Relaxed surfaces of FeCo6Ge (P-6m2)

Miller indices refer to the conventional cell with roughly a = 5.0 Å, c = 4.1 Å. A slab's termination, or an adsorbate's site, needn't be the most stable one. Unless it was free, the lattice is the bulk crystal's, which may come from another functional.

A (10-10) slab (18 Co, 3 Fe and 3 Ge atoms, net moment 40.2 μB), relaxed in r2SCAN with the first 8 atoms held:
24
Lattice="4.1062 0 0 0 5.0087 0 0 0 25.707" pbc="T T F"
Co 2.053 0 11.411
Ge 2.053 2.504 11.408
Co 0 1.244 12.135
Co 0 3.765 12.135
Co 2.053 1.25 13.575
Co 2.053 3.759 13.575
Co 0 0 14.29
Fe 0 2.504 14.299
Ge 2.053 0 7.018
Co 2.053 2.504 7.212
Co 0 1.279 7.766
Co 0 3.73 7.766
Co 2.053 1.228 9.239
Co 2.053 3.78 9.239
Co 0 2.504 9.912
Fe 0 0 9.965
Ge 2.053 0 15.702
Co 2.053 2.504 15.829
Co 0 1.217 16.491
Co 0 3.792 16.491
Co 2.053 1.237 17.994
Co 2.053 3.771 17.994
Co 0 2.504 18.429
Fe 0 0 18.745

A (0001) slab (18 Co, 3 Fe and 3 Ge atoms, net moment 39.1 μB), relaxed in r2SCAN with the first 8 atoms held:
24
Lattice="5.0087 0 0 -2.5043 4.3376 0 0 0 24.4056" pbc="T T F"
Co 1.255 0.724 11.176
Co 3.754 0.724 11.176
Ge 0 2.892 11.176
Co 2.504 2.889 11.176
Fe 0 0 13.229
Co 2.504 0.009 13.229
Co 1.26 2.164 13.229
Co 3.748 2.164 13.229
Ge 0 2.892 6.877
Co 1.27 0.733 7.143
Co 3.739 0.733 7.143
Co 2.504 2.871 7.143
Fe 0 0 9.087
Co -1.249 2.17 9.105
Co 1.249 2.17 9.105
Co 0 4.334 9.105
Co 1.238 0.715 15.302
Co 3.771 0.715 15.302
Ge 0 2.892 15.262
Co 2.504 2.908 15.302
Co 2.504 0.027 17.292
Co 1.275 2.155 17.292
Co 3.733 2.155 17.292
Fe 0 0 17.551

A (20-21) slab (36 Co, 6 Fe and 6 Ge atoms, net moment 80.9 μB), relaxed in r2SCAN with the first 16 atoms held:
48
Lattice="5.0087 0 0 2.5043 9.2876 0 0 0 24.0593" pbc="T T F"
Co 1.244 2.616 10.918
Co 3.765 2.616 10.918
Co 2.504 7.266 10.905
Fe 5.009 7.262 10.914
Co 1.25 0.128 11.232
Co 3.759 0.128 11.232
Ge 2.504 4.771 11.233
Co 5.009 4.77 11.236
Fe 2.504 1.605 12.832
Co 5.009 1.609 12.823
Co 3.765 6.247 12.836
Co 6.253 6.247 12.836
Co 1.25 3.759 13.15
Co 3.759 3.759 13.15
Ge 2.504 8.402 13.151
Co 5.009 8.401 13.154
Ge 4.809 7.015 6.968
Fe 0.673 0.092 7.06
Co 3.35 4.681 7.108
Co 5.863 4.7 7.113
Co 3.179 0.135 7.196
Co 1.569 2.419 7.253
Co 4.108 2.371 7.255
Co 2.289 6.976 7.28
Co 2.449 3.651 9.016
Co 3.994 8.22 8.987
Co 5.013 1.183 9.142
Fe 4.954 3.68 9.056
Co 6.536 8.292 9.054
Co 3.615 5.851 9.169
Co 6.089 5.925 9.192
Ge 2.505 1.167 9.279
Fe 2.499 5.193 14.807
Co 5.008 5.259 14.846
Co 1.23 0.553 14.881
Co 3.73 0.558 14.881
Ge 5.115 2.77 14.972
Co 6.115 7.372 15.05
Co 2.638 2.741 15.053
Co 3.632 7.357 15.068
Co 5.262 8.727 16.738
Co 3.481 4.061 16.784
Co 5.992 4.05 16.752
Co 4.339 1.665 16.929
Co 1.994 6.24 16.917
Fe 2.776 8.666 16.855
Co 1.807 1.696 16.96
Ge 4.519 6.357 17.163
